Relaxed surfaces of ZrSn2O6 (Pbcn)

Miller indices refer to the conventional cell with roughly a = 14.4 Å, b = 5.7 Å, c = 5.2 Å. A slab's termination, or an adsorbate's site, needn't be the most stable one. Unless it was free, the lattice is the bulk crystal's, which may come from another functional.

A (311) slab (96 O, 32 Sn and 16 Zr atoms), relaxed in r2SCAN:
144
Lattice="7.7714 0 0 2.846 18.5587 0 0 0 26.6606" pbc="T T F"
O 7.346 0.079 7.577
O 6.544 12.52 7.571
O 4.068 8.583 7.831
O 0.819 2.7 7.876
O 7.735 15.032 7.899
O 7.13 18.026 7.924
O 3.093 5.675 7.97
O 3.56 11.573 7.963
O 7.793 5.524 8.125
O 4.81 14.857 8.417
O 5.419 2.423 8.488
Zr 8.132 13.218 8.53
Sn 6.372 16.317 8.531
Sn 1.142 0.859 8.563
O 8.97 8.384 8.559
Sn 2.735 9.87 8.56
O 8.664 10.961 8.605
Zr 7.137 3.774 8.718
Sn 4.611 6.879 8.71
O 4.553 17.412 8.747
Sn 5.81 0.381 8.82
Zr 4.995 12.678 8.751
O 5.289 4.969 8.914
Zr 3.676 3.658 9.046
Sn 1.512 6.378 9.084
Sn 3.179 15.939 9.131
Sn 7.325 9.547 9.154
O 2.27 14.093 9.349
O 2.808 1.691 9.46
O 6.307 7.785 9.48
O 5.739 10.701 9.615
O 9.318 16.972 9.654
O 1.993 4.471 9.933
O 6.872 13.304 10.046
O 7.536 1.078 10.058
O 3.231 7.105 10.193
O 6.617 16.266 10.539
O 3.002 10.048 10.551
O 4.947 0.266 10.775
O 7.199 3.844 10.761
O 4.236 12.602 10.799
O 4.264 3.296 11.017
O 8.384 6.42 11
O 7.809 9.328 11.111
O 3.711 15.619 11.066
Sn 2.736 13.808 11.419
Zr 3.39 1.402 11.512
Zr 4.845 10.707 11.505
O 9.073 12.312 11.536
Sn 8.386 16.924 11.497
Sn 6.837 7.544 11.598
O 4.796 18.466 11.633
O 5.412 6.055 11.718
Sn 1.162 4.496 11.759
O 8.758 14.925 11.839
O 5.103 8.662 11.93
O 1.595 2.521 12.017
Sn 7.328 13.433 12.002
Sn 5.252 16.524 12.049
Zr 7.884 1.069 12.051
Zr 1.618 10.327 12.065
Sn 5.757 4.106 12.172
Sn 3.671 7.165 12.15
O 6.407 11.624 12.494
O 9.895 17.781 12.531
O 2.733 5.386 12.667
O 5.789 14.559 12.673
O 6.264 2.153 12.78
O 2.164 8.355 12.76
O 6.991 17.114 13.033
O 3.415 10.896 13.054
O 7.511 4.715 13.23
O 3.107 13.843 13.43
O 3.626 1.445 13.628
O 7.203 7.663 13.607
O 8.454 10.204 13.9
O 4.354 16.406 13.881
O 4.828 3.999 13.988
O 7.884 13.173 13.994
O 0.723 0.778 14.129
O 4.211 6.935 14.167
Sn 6.946 11.394 14.51
Sn 4.86 14.453 14.489
Sn 5.365 2.035 14.612
Zr 8.999 8.232 14.596
O 9.023 16.037 14.644
Zr 2.734 17.489 14.609
Sn 3.29 5.126 14.658
O 5.515 9.897 14.73
O 1.859 3.634 14.822
O 5.205 12.504 14.942
Sn 9.456 14.063 14.902
O 5.821 0.093 15.028
O 1.544 6.247 15.124
Sn 3.78 11.014 15.063
Zr 7.227 17.157 15.149
Sn 2.231 1.634 15.164
Sn 7.882 4.751 15.242
Zr 5.772 7.852 15.156
O 6.907 2.94 15.594
O 2.808 9.231 15.55
O 6.354 15.263 15.643
O 2.233 12.138 15.66
O 6.381 5.957 15.862
O 3.418 14.714 15.899
O 5.671 18.293 15.886
O 4 2.293 16.121
O 7.615 8.511 16.11
O 7.386 11.453 16.467
O 3.745 5.255 16.614
O 3.081 17.481 16.603
O 8.624 14.087 16.727
O 1.299 1.587 17.007
O 4.878 7.858 17.046
O 4.311 10.774 17.181
O 7.809 16.868 17.201
O 8.347 4.466 17.312
Sn 7.438 2.62 17.53
Sn 3.293 9.012 17.506
Sn 9.105 12.181 17.577
Zr 6.941 14.901 17.615
O 5.328 13.589 17.746
Sn 4.808 18.178 17.841
O 6.064 1.147 17.914
Zr 5.623 5.88 17.91
Zr 3.48 14.785 17.943
Sn 6.007 11.68 17.95
Sn 4.246 2.241 18.13
Zr 2.485 5.341 18.131
O 1.953 7.597 18.055
Sn 7.882 8.688 18.101
O 1.648 10.175 18.101
Sn 9.475 17.699 18.098
O 5.808 3.702 18.243
O 5.198 16.136 18.173
O 2.824 13.034 18.536
O 3.487 0.533 18.736
O 7.057 6.986 18.697
O 7.524 12.884 18.69
O 2.883 3.526 18.762
O 6.55 9.976 18.83
O 9.799 15.859 18.785
O 4.073 6.039 19.09
O 3.271 18.479 19.083

A (310) slab (72 O, 24 Sn and 12 Zr atoms), relaxed in r2SCAN:
108
Lattice="5.2444 0 0 0 22.4863 0 0 0 24.8878" pbc="T T F"
O 0.432 6.428 7.494
O 2.19 17.672 7.494
O 2.384 2.546 7.579
O 0.238 13.789 7.579
O 2.634 10.464 7.665
O 5.233 21.707 7.665
Zr 3.907 1.525 8.233
O 4.881 3.565 8.163
O 3.154 7.402 8.214
Zr 3.959 12.768 8.233
O 2.985 14.808 8.163
O 4.713 18.645 8.214
Sn 4.163 5.468 8.26
O 5.061 11.03 8.282
Sn 3.703 16.711 8.26
O 2.806 22.273 8.282
Sn 4.01 9.226 8.381
Sn 3.857 20.469 8.381
O 2.374 5.024 9.037
O 0.249 16.267 9.037
O 0.574 8.743 9.138
O 2.048 19.986 9.138
Zr 1.4 3.148 9.211
Sn 1.418 6.896 9.236
Zr 1.223 14.391 9.211
Sn 1.204 18.139 9.236
O 0.45 1.297 9.3
O 2.172 12.54 9.3
Sn 1.462 10.656 9.384
Sn 1.16 21.9 9.384
O 3.105 2.11 10.012
O 4.761 13.354 10.012
O 4.977 5.945 10.06
O 2.889 17.188 10.06
O 3.113 9.657 10.154
O 4.754 20.9 10.154
O 2.213 7.05 11.14
O 0.409 18.293 11.14
O 0.369 3.315 11.154
O 0.476 10.79 11.189
O 2.253 14.558 11.154
O 2.146 22.034 11.189
Zr 3.933 6.091 11.845
Zr 3.934 17.334 11.845
Sn 3.928 2.363 11.853
O 2.989 4.259 11.924
Sn 3.939 13.606 11.853
O 4.877 15.502 11.924
O 4.801 0.543 12.027
O 4.82 8.045 11.995
Sn 3.998 9.899 11.953
O 3.066 11.786 12.027
O 3.046 19.288 11.995
Sn 3.869 21.142 11.953
O 2.179 1.924 12.861
Sn 1.246 3.811 12.935
O 0.424 5.665 12.892
O 0.443 13.167 12.861
Sn 1.376 15.054 12.935
O 2.198 16.908 12.892
Sn 1.306 0.104 13.035
Zr 1.311 7.619 13.043
O 2.255 9.451 12.964
Sn 1.317 11.347 13.035
Zr 1.311 18.862 13.043
O 0.367 20.695 12.964
O 4.768 2.92 13.699
O 3.031 6.66 13.748
O 4.875 10.395 13.733
O 3.099 14.163 13.699
O 4.835 17.903 13.748
O 2.992 21.638 13.733
O 2.132 4.053 14.734
O 0.491 15.297 14.734
O 0.267 7.765 14.828
O 2.355 19.008 14.828
O 0.483 0.357 14.876
O 2.139 11.6 14.876
Sn 3.782 3.054 15.504
Sn 4.084 14.297 15.504
O 3.072 1.17 15.588
O 4.794 12.413 15.588
O 4.67 4.967 15.749
Sn 3.827 6.815 15.651
Zr 3.845 10.562 15.677
O 3.196 16.21 15.749
Sn 4.04 18.058 15.651
Zr 4.022 21.806 15.677
O 2.871 8.686 15.851
O 4.996 19.929 15.851
Sn 1.235 4.484 16.506
Sn 1.387 15.727 16.506
O 0.184 2.68 16.606
Sn 1.081 8.242 16.628
O 2.438 13.923 16.606
Sn 1.541 19.486 16.628
Zr 1.285 0.942 16.655
O 2.091 6.308 16.674
O 0.363 10.145 16.725
Zr 1.337 12.185 16.655
O 0.532 17.551 16.674
O 2.259 21.388 16.725
O 2.611 3.246 17.222
O 0.012 14.489 17.222
O 2.86 11.164 17.309
O 5.006 22.407 17.309
O 4.812 7.282 17.394
O 3.055 18.525 17.394

A (021) slab (120 O, 40 Sn and 20 Zr atoms), relaxed in r2SCAN:
180
Lattice="11.9544 0 0 0 14.4781 0 0 0 26.9678" pbc="T T F"
O 7.035 0.625 7.429
O 1.057 6.614 7.429
O 7.059 10.472 7.416
O 1.082 11.245 7.416
O 1.001 1.706 7.458
O 6.978 5.533 7.458
O 10.015 10.588 7.498
O 4.038 11.129 7.498
O 9.899 1.185 7.604
O 3.97 1.444 7.595
O 9.947 5.795 7.595
O 3.922 6.054 7.604
Zr 5.31 0.147 8.245
Zr 11.288 7.092 8.245
Sn 11.307 2.341 8.334
Sn 5.33 4.898 8.334
Sn 5.388 9.919 8.292
Sn 11.365 11.799 8.292
Zr 8.551 0.114 8.588
Sn 2.515 2.338 8.607
Sn 8.492 4.901 8.607
Zr 2.574 7.125 8.588
Sn 8.548 9.768 8.574
Sn 2.571 11.95 8.574
O 6.87 8.565 9.146
O 0.893 13.153 9.146
O 0.836 3.612 9.161
O 6.813 3.627 9.161
O 9.83 8.313 9.239
O 0.86 8.4 9.203
O 3.993 8.666 9.17
O 9.97 13.051 9.17
O 6.837 13.317 9.203
O 3.853 13.405 9.239
O 9.866 3.521 9.287
O 3.889 3.718 9.287
O 5.31 1.095 10.054
O 11.224 1.34 10.122
O 5.247 5.899 10.122
O 11.287 6.144 10.054
O 5.324 10.813 10.121
O 11.301 10.904 10.121
O 2.335 1.095 10.196
O 8.296 1.332 10.211
O 2.319 5.907 10.211
O 8.312 6.144 10.196
O 2.392 10.775 10.223
O 8.369 10.942 10.223
Zr 6.647 7.305 10.705
Zr 0.67 14.412 10.705
Sn 6.643 2.459 10.79
Sn 0.665 4.78 10.79
Sn 0.763 9.61 10.771
Sn 6.74 12.108 10.771
Sn 3.934 9.675 11.113
Sn 9.911 12.042 11.113
Sn 9.825 2.434 11.166
Sn 3.848 4.805 11.166
Zr 9.872 7.269 11.179
Zr 3.895 14.448 11.179
O 8.182 3.548 11.705
O 2.205 3.691 11.705
O 8.219 8.367 11.736
O 2.316 8.55 11.685
O 8.293 13.167 11.685
O 2.241 13.351 11.736
O 5.261 3.538 11.87
O 11.239 3.701 11.87
O 5.283 8.362 11.857
O 11.324 8.55 11.875
O 5.347 13.167 11.875
O 11.26 13.355 11.857
O 0.687 1.072 12.592
O 6.605 1.378 12.588
O 0.627 5.861 12.588
O 6.664 6.167 12.592
O 0.725 10.726 12.579
O 6.702 10.991 12.579
O 9.72 1.105 12.705
O 3.71 1.342 12.73
O 9.688 5.897 12.73
O 3.743 6.134 12.705
O 9.771 10.775 12.724
O 3.794 10.942 12.724
Zr 8.024 0.011 13.248
Zr 2.047 7.228 13.248
Sn 2.033 2.418 13.292
Sn 8.01 4.822 13.292
Sn 8.103 9.699 13.276
Sn 2.126 12.019 13.276
Sn 5.227 2.46 13.692
Sn 11.204 4.779 13.692
Zr 5.306 7.25 13.72
Sn 11.297 9.657 13.676
Sn 5.32 12.061 13.676
Zr 11.283 14.468 13.72
O 3.559 3.536 14.243
O 9.536 3.703 14.243
O 9.62 8.581 14.238
O 3.642 13.136 14.238
O 3.61 8.344 14.263
O 9.587 13.373 14.263
O 0.651 3.487 14.389
O 6.628 3.752 14.389
O 0.689 8.311 14.375
O 6.725 8.617 14.38
O 0.748 13.1 14.38
O 6.666 13.406 14.375
O 8.047 1.123 15.111
O 2.006 1.311 15.092
O 7.983 5.928 15.092
O 2.07 6.116 15.111
O 8.069 10.778 15.098
O 2.091 10.94 15.098
O 5.111 1.127 15.232
O 11.089 6.112 15.232
O 11.014 1.311 15.283
O 5.037 5.928 15.283
O 5.148 10.787 15.263
O 11.125 10.931 15.263
Zr 3.458 0.03 15.789
Zr 9.436 7.209 15.789
Sn 3.505 9.673 15.801
Sn 9.482 12.044 15.801
Sn 9.396 2.436 15.855
Sn 3.419 4.803 15.855
Sn 0.613 2.37 16.197
Sn 6.59 4.869 16.197
Sn 6.688 9.698 16.178
Sn 0.71 12.019 16.178
Zr 6.683 0.066 16.263
Zr 0.705 7.173 16.263
O 10.938 3.536 16.745
O 4.961 3.703 16.745
O 8.006 3.574 16.847
O 2.029 3.665 16.847
O 10.995 8.334 16.772
O 2.106 8.579 16.845
O 5.034 8.571 16.757
O 8.084 13.138 16.845
O 11.012 13.146 16.757
O 5.018 13.383 16.772
O 8.02 8.334 16.914
O 2.043 13.383 16.914
O 3.5 1.073 17.729
O 9.477 6.166 17.729
O 3.464 10.761 17.681
O 9.441 10.957 17.681
O 0.516 1.161 17.765
O 6.46 1.326 17.822
O 9.337 1.427 17.798
O 3.36 5.812 17.798
O 0.482 5.913 17.822
O 6.493 6.078 17.765
O 0.539 10.851 17.807
O 6.517 10.866 17.807
Sn 4.782 2.529 18.394
Sn 10.759 4.71 18.394
Zr 4.779 7.353 18.38
Sn 10.815 9.577 18.361
Sn 4.838 12.14 18.361
Zr 10.756 14.364 18.38
Sn 2.023 9.58 18.634
Sn 8 12.137 18.634
Sn 7.942 2.68 18.676
Sn 1.965 4.559 18.676
Zr 8.02 7.386 18.722
Zr 2.043 14.331 18.722
O 3.431 8.425 19.363
O 9.36 8.683 19.373
O 3.383 13.034 19.373
O 9.408 13.293 19.363
O 3.315 3.349 19.47
O 9.292 3.89 19.47
O 6.295 7.865 19.539
O 0.375 8.946 19.51
O 6.352 12.772 19.51
O 0.318 13.853 19.539
O 6.271 3.233 19.552
O 0.294 4.006 19.552

A (001) slab (48 O, 16 Sn and 8 Zr atoms), relaxed in r2SCAN:
72
Lattice="5.735 0 0 0 14.4781 0 0 0 24.8273" pbc="T T F"
O 0.358 3.387 7.635
O 3.226 3.852 7.635
O 0.391 8.332 7.631
O 3.251 8.609 7.582
O 0.383 13.109 7.582
O 3.258 13.385 7.631
Zr 1.909 7.412 8.423
Zr 4.776 14.305 8.423
Sn 4.753 9.493 8.466
Sn 1.885 12.224 8.466
Sn 1.922 2.663 8.589
Sn 4.79 4.576 8.589
O 0.646 10.699 9.18
O 3.513 11.019 9.18
O 0.737 1.045 9.259
O 3.522 1.467 9.307
O 0.654 5.772 9.307
O 3.605 6.195 9.259
O 2.16 8.305 10.205
O 5.027 13.412 10.205
O 5.047 8.613 10.263
O 2.179 13.104 10.263
O 2.264 3.564 10.379
O 5.131 3.675 10.379
Sn 0.924 9.705 11.019
Sn 3.791 12.012 11.019
Zr 0.976 0.094 11.074
Zr 3.844 7.145 11.074
Sn 3.807 2.391 11.171
Sn 0.94 4.848 11.171
O 5.118 10.789 11.915
O 2.251 10.928 11.915
O 5.095 1.086 12.005
O 2.228 6.153 12.005
O 2.242 1.355 12.066
O 5.11 5.884 12.066
O 3.507 8.325 12.822
O 0.625 8.594 12.761
O 3.493 13.123 12.761
O 0.64 13.393 12.822
O 3.484 3.55 12.912
O 0.617 3.689 12.912
Sn 4.795 9.63 13.656
Sn 1.928 12.087 13.656
Sn 1.944 2.466 13.808
Sn 4.811 4.773 13.808
Zr 1.891 7.333 13.754
Zr 4.759 14.385 13.754
O 0.604 10.804 14.449
O 3.471 10.914 14.449
O 0.708 1.066 14.623
O 3.556 1.374 14.564
O 0.688 5.865 14.564
O 3.576 6.173 14.623
O 5.081 8.707 15.52
O 2.213 13.011 15.52
O 2.222 3.46 15.648
O 5.089 3.78 15.648
O 2.13 8.284 15.568
O 4.998 13.434 15.568
Sn 0.946 9.902 16.238
Sn 3.813 11.815 16.238
Zr 0.959 0.173 16.404
Sn 3.85 2.254 16.362
Sn 0.982 4.985 16.362
Zr 3.826 7.066 16.404
O 2.477 1.093 17.196
O 5.352 1.369 17.245
O 2.485 5.87 17.245
O 5.344 6.146 17.196
O 2.509 10.627 17.192
O 5.377 11.091 17.192

A (010) slab (48 O, 16 Sn and 8 Zr atoms), relaxed in r2SCAN:
72
Lattice="5.2444 0 0 0 14.4781 0 0 0 25.2667" pbc="T T F"
O 2.748 1.263 7.516
O 5.025 3.581 7.477
O 2.782 6.013 7.54
O 5.085 8.465 7.54
O 2.841 10.897 7.477
O 5.119 13.215 7.516
Sn 1.258 2.421 8.082
Sn 1.365 12.057 8.082
Zr 1.311 7.239 8.151
Zr 3.933 0 8.64
Sn 3.887 4.779 8.706
Sn 3.98 9.699 8.706
O 0.338 1.099 9.213
O 2.233 3.689 9.234
O 0.275 5.928 9.223
O 2.347 8.55 9.223
O 0.389 10.789 9.234
O 2.285 13.379 9.213
O 2.933 5.914 10.346
O 4.933 8.564 10.346
O 3.013 1.11 10.375
O 4.8 3.711 10.359
O 3.066 10.767 10.359
O 4.854 13.368 10.375
Zr 1.311 0 10.844
Sn 1.255 4.81 10.771
Sn 1.367 9.668 10.771
Sn 3.866 2.438 11.644
Zr 3.933 7.239 11.574
Sn 4 12.04 11.644
O 2.157 3.535 12.047
O 0.403 6.136 12.032
O 2.219 8.342 12.032
O 0.465 10.944 12.047
O 0.328 1.34 12.055
O 2.294 13.138 12.055
O 2.951 1.34 13.211
O 4.779 3.535 13.219
O 3.025 6.136 13.235
O 4.841 8.342 13.235
O 3.088 10.944 13.219
O 4.916 13.138 13.211
Sn 1.244 2.438 13.623
Sn 1.378 12.04 13.623
Zr 1.311 7.239 13.692
Zr 3.933 0 14.422
Sn 3.877 4.81 14.495
Sn 3.99 9.668 14.495
O 0.391 1.11 14.892
O 2.178 3.711 14.908
O 0.311 5.914 14.921
O 2.311 8.564 14.921
O 0.444 10.767 14.908
O 2.231 13.368 14.892
O 4.856 3.689 16.032
O 2.897 5.928 16.044
O 4.97 8.55 16.044
O 3.011 10.789 16.032
O 2.96 1.099 16.054
O 4.907 13.379 16.054
Zr 1.311 0 16.627
Sn 1.264 4.779 16.561
Sn 1.358 9.699 16.561
Zr 3.933 7.239 17.115
Sn 3.88 2.421 17.184
Sn 3.987 12.057 17.184
O 0.159 6.013 17.727
O 2.463 8.465 17.727
O 0.126 1.263 17.751
O 2.403 3.581 17.79
O 0.219 10.897 17.79
O 2.497 13.215 17.751

A (110) slab (48 O, 16 Sn and 8 Zr atoms), relaxed in r2SCAN:
72
Lattice="5.2444 0 0 0 15.5727 0 0 0 25.6804" pbc="T T F"
O 3.08 0.312 7.571
O 4.787 8.098 7.571
O 1.78 3.474 7.81
O 0.842 11.261 7.81
Sn 1.916 1.656 8.302
Sn 0.707 9.442 8.302
O 2.636 5.919 8.433
O 5.231 13.705 8.433
Zr 3.798 7.251 9.128
Zr 4.068 15.037 9.128
Sn 1.217 4.807 9.246
Sn 1.406 12.594 9.246
O 0.387 0.849 9.265
O 2.235 8.635 9.265
O 4.742 3.822 9.368
O 3.125 11.608 9.368
O 0.371 6.563 9.993
O 2.251 14.349 9.993
O 2.897 1.438 10.154
O 4.97 9.225 10.154
O 2.153 4.126 10.916
O 0.47 11.913 10.916
Sn 3.923 3.06 10.977
Sn 3.944 10.846 10.977
Zr 1.285 0.299 11.196
O 3.071 7.03 11.198
Zr 1.337 8.085 11.196
O 4.795 14.816 11.198
O 0.322 2.071 11.783
O 2.3 9.857 11.783
O 4.778 4.584 12.166
O 3.089 12.37 12.166
O 2.966 2.496 12.827
Sn 1.267 3.663 12.774
O 4.901 10.283 12.827
Sn 1.355 11.449 12.774
Sn 3.889 6.235 12.906
O 0.344 7.402 12.853
Sn 3.978 14.022 12.906
O 2.278 15.189 12.853
O 2.156 5.315 13.514
O 0.467 13.101 13.514
O 4.922 0.041 13.898
O 2.945 7.828 13.898
Zr 3.959 1.813 14.484
O 0.449 2.869 14.483
Zr 3.907 9.599 14.484
O 2.173 10.655 14.483
Sn 1.301 6.838 14.703
Sn 1.321 14.625 14.703
O 4.775 5.772 14.765
O 3.092 13.559 14.765
O 2.348 0.674 15.527
O 0.275 8.46 15.527
O 2.994 3.335 15.688
O 4.873 11.122 15.688
O 2.12 6.077 16.313
O 0.503 13.863 16.313
O 4.857 1.263 16.416
Sn 3.839 5.091 16.434
O 3.009 9.05 16.416
Sn 4.028 12.877 16.434
Zr 1.176 2.647 16.553
Zr 1.446 10.434 16.553
O 0.014 3.98 17.247
O 2.608 11.766 17.247
Sn 3.329 0.456 17.379
Sn 4.538 8.242 17.379
O 4.402 6.424 17.87
O 3.464 14.21 17.87
O 2.165 1.8 18.109
O 0.457 9.587 18.109

A (011) slab (72 O, 24 Sn and 12 Zr atoms), relaxed in r2SCAN:
108
Lattice="7.7714 0 0 0 14.4781 0 0 0 26.2163" pbc="T T F"
O 1.714 10.368 7.306
O 1.751 0.558 7.404
O 1.662 5.446 7.369
O 4.791 8.39 8.004
O 4.884 13.203 8.024
O 4.778 3.561 8.053
Sn 3.273 9.525 8.168
O 6.565 10.989 8.216
Sn 3.25 4.68 8.272
O 6.521 6.123 8.326
O 6.495 1.419 8.398
Zr 3.327 14.299 8.407
Zr 0.176 0.15 8.562
Sn 0.285 9.833 8.646
Sn 0.233 4.922 8.694
O 1.802 8.42 9.016
O 1.782 3.531 9.07
O 1.837 13.154 9.084
O 3.665 6.195 9.48
O 3.742 10.95 9.477
O 3.679 1.375 9.645
Zr 5.533 7.279 9.588
Sn 5.558 12.058 9.583
Sn 5.454 2.506 9.708
O 7.046 8.637 10.011
O 7.022 13.406 10.04
O 7.004 3.769 10.07
O 0.838 1.066 10.278
O 0.801 5.895 10.394
O 0.856 10.746 10.373
Sn 2.379 12.033 10.631
Sn 2.264 2.472 10.694
Zr 2.308 7.294 10.676
O 4.082 13.25 10.697
O 4.012 3.634 10.868
O 4.076 8.419 10.866
O 5.845 1.187 11.323
O 5.875 10.848 11.299
O 5.808 5.979 11.365
Zr 7.598 0.004 11.809
Sn 7.522 4.875 11.847
Sn 7.584 9.705 11.801
O 1.409 13.177 12.044
O 1.296 3.576 12.112
O 1.339 8.402 12.109
Zr 4.407 0.09 12.291
O 2.924 11.009 12.307
O 2.803 1.401 12.357
Sn 4.413 4.889 12.424
O 2.863 6.198 12.366
Sn 4.5 9.727 12.352
O 6.162 13.429 12.85
O 6.139 3.766 12.881
O 6.21 8.627 12.857
O 0.209 11.005 13.335
O 0.138 1.388 13.36
O 0.186 6.189 13.367
Sn 1.935 12.128 13.792
O 3.486 13.437 13.85
Sn 1.848 2.488 13.864
O 3.425 3.77 13.909
Zr 1.941 7.329 13.925
O 3.545 8.64 13.859
O 5.01 1.163 14.107
O 5.053 10.815 14.104
O 4.939 5.938 14.173
Sn 6.536 2.466 14.415
Zr 6.522 7.243 14.407
Sn 6.598 12.114 14.369
O 0.473 3.609 14.918
O 0.503 8.426 14.893
O 0.54 13.219 14.851
O 2.336 10.873 15.348
O 2.272 1.18 15.35
Zr 4.04 0.055 15.54
O 2.266 6.011 15.52
Sn 4.084 9.711 15.522
Sn 3.97 4.794 15.585
O 5.493 3.507 15.843
O 5.548 13.134 15.822
O 5.511 8.305 15.938
O 7.116 11.008 16.146
O 7.074 1.398 16.205
O 7.098 6.167 16.176
Sn 0.894 9.745 16.508
Zr 0.815 0.04 16.628
Sn 0.79 4.819 16.634
O 2.669 8.614 16.571
O 2.607 3.711 16.739
O 2.684 13.434 16.736
O 4.511 5.915 17.132
O 4.567 10.77 17.146
O 4.546 1.181 17.2
Sn 6.115 12.161 17.523
Sn 6.064 2.594 17.57
Zr 6.173 7.389 17.654
Zr 3.022 7.06 17.81
O 7.625 8.658 17.818
Sn 3.099 11.919 17.944
O 7.599 13.362 17.89
Sn 3.076 2.286 18.049
O 7.555 3.75 18.001
O 1.557 1.151 18.212
O 1.464 5.964 18.192
O 1.571 10.8 18.163
O 4.598 7.797 18.812
O 4.686 12.686 18.848
O 4.634 3.129 18.911

A (320) slab (120 O, 40 Sn and 20 Zr atoms), relaxed in r2SCAN:
180
Lattice="5.2444 0 0 0 33.6821 0 0 0 27.4156" pbc="T T F"
O 4.994 1.894 7.469
O 0.046 13.06 7.518
O 0.103 24.442 7.523
O 0.666 27.395 7.706
O 0.227 4.921 7.776
O 0.499 16.009 7.76
Sn 4.087 3.572 8.13
Zr 4.324 14.736 8.054
Sn 4.459 26.148 8.074
O 2.725 0.059 8.585
Sn 1.209 1.263 8.64
O 2.237 2.971 8.627
O 2.976 11.194 8.606
O 3.218 16.687 8.623
O 3.013 5.368 8.682
Sn 1.501 12.449 8.673
O 2.414 14.206 8.717
O 2.774 22.489 8.673
O 2.674 25.538 8.737
O 3.372 28.008 8.68
Zr 1.442 23.879 8.881
O 2.278 8.249 8.994
O 2.249 19.571 8.977
O 2.648 31.052 9.216
Zr 3.841 7.143 9.263
Sn 3.82 18.47 9.345
Sn 1.284 4.72 9.521
Zr 1.48 16.04 9.496
Sn 1.633 27.271 9.497
Sn 4.09 29.71 9.45
O 4.819 9.013 9.85
O 5.017 14.682 9.927
O 4.783 20.237 9.904
O 0.06 25.885 9.927
O 5.086 31.44 9.9
O 4.918 3.39 9.964
O 0.338 17.719 9.989
O 0.642 28.956 10.039
O 0.411 6.448 10.097
O 0.234 0.55 10.19
O 0.387 11.858 10.2
Zr 3.71 33.062 10.198
O 0.149 23.108 10.262
Sn 3.891 10.752 10.353
Sn 3.724 21.93 10.352
Zr 1.299 8.244 10.746
Sn 1.259 19.449 10.756
Sn 1.469 30.681 10.875
O 2.869 1.272 11.116
O 3.04 7.014 11.114
O 2.991 12.531 11.14
O 2.736 23.771 11.064
O 2.918 18.195 11.161
O 3.156 29.452 11.237
O 2.14 4.167 11.3
O 2.234 10.012 11.325
O 2.345 26.679 11.326
O 2.311 15.362 11.362
O 2.085 21.199 11.352
O 2.193 32.451 11.445
Sn 3.819 3.006 11.642
Zr 3.985 25.445 11.565
Sn 4.001 14.241 11.663
Sn 1.308 11.698 12.114
Sn 1.145 22.893 12.136
Zr 1.204 0.477 12.199
O 4.801 10.62 12.305
O 4.636 21.841 12.341
O 4.757 33.021 12.332
O 4.734 4.789 12.426
O 4.88 27.24 12.428
O 0.457 13.479 12.538
O 4.903 15.98 12.462
O 0.273 2.296 12.559
O 0.288 7.731 12.595
O 0.403 18.94 12.56
O 0.413 24.728 12.558
O 0.506 30.168 12.607
Sn 3.868 6.548 12.906
Zr 3.948 17.76 12.898
Sn 4.05 29.029 12.985
Sn 1.23 4.047 13.256
Sn 1.406 15.233 13.266
Zr 1.355 26.527 13.333
O 2.926 2.892 13.508
O 3.085 25.336 13.509
O 2.944 8.322 13.64
O 3.11 14.089 13.557
O 2.111 5.821 13.685
O 2.202 17.033 13.742
O 3.042 19.578 13.674
O 3.133 30.791 13.73
O 2.3 28.29 13.775
O 2.318 0.037 13.908
O 2.159 11.276 13.907
O 2.134 22.523 13.858
Zr 3.89 10.084 14.083
Sn 3.839 21.378 14.15
Sn 4.014 32.564 14.159
Sn 1.195 7.583 14.431
Zr 1.296 18.851 14.518
Sn 1.377 30.064 14.509
O 4.738 6.444 14.809
O 4.956 28.881 14.821
O 4.971 0.633 14.856
O 4.832 11.883 14.858
O 4.841 17.672 14.856
O 4.788 23.132 14.877
O 0.364 9.372 14.987
O 0.342 20.631 14.953
O 0.511 31.823 14.99
O 0.487 3.591 15.084
O 0.609 14.77 15.074
O 0.443 25.992 15.111
Zr 4.041 2.453 15.216
Sn 4.099 13.718 15.28
Sn 3.936 24.913 15.301
Sn 1.244 22.371 15.752
Sn 1.425 33.606 15.774
Zr 1.259 11.166 15.851
O 3.052 4.161 15.97
O 2.9 9.932 16.09
O 3.16 15.412 16.064
O 2.933 21.25 16.053
O 3.01 26.6 16.091
O 3.105 32.445 16.116
O 2.089 7.16 16.179
O 2.375 1.657 16.3
O 2.327 18.416 16.255
O 2.253 24.081 16.276
O 2.204 29.598 16.302
O 2.508 12.84 16.352
Sn 3.776 5.931 16.54
Sn 3.985 17.162 16.659
Zr 3.946 28.368 16.67
Sn 1.52 14.681 17.064
Sn 1.353 25.86 17.062
O 5.011 2.379 17.226
Zr 1.534 3.549 17.218
O 5.095 13.503 17.154
O 4.858 24.753 17.216
O 4.834 30.163 17.319
O 4.602 7.656 17.376
O 4.907 18.892 17.426
O 0.158 5.171 17.516
O 5.184 10.727 17.488
O 0.461 16.374 17.511
O 0.228 21.93 17.489
O 0.326 33.222 17.451
O 0.426 27.599 17.566
Sn 3.611 9.341 17.919
Zr 3.765 20.571 17.92
Sn 3.961 31.891 17.895
Sn 1.154 6.902 17.965
Sn 1.425 18.142 18.07
O 2.596 5.56 18.2
Zr 1.403 29.469 18.152
O 2.996 17.041 18.439
O 2.967 28.362 18.421
Zr 3.803 12.733 18.534
O 1.873 8.604 18.736
O 2.57 11.073 18.679
O 2.47 14.123 18.742
O 2.831 22.405 18.698
Sn 3.743 24.163 18.743
O 2.232 31.243 18.734
Sn 4.035 1.666 18.776
O 2.519 2.87 18.831
O 2.027 19.924 18.793
O 2.268 25.418 18.809
O 3.007 33.64 18.789
Sn 0.786 10.464 19.342
Sn 1.157 33.039 19.286
Zr 0.92 21.876 19.361
O 5.018 31.69 19.64
O 4.578 9.216 19.709
O 4.746 20.603 19.656
O 0.251 1.036 19.946
O 5.142 12.17 19.892
O 5.198 23.551 19.898
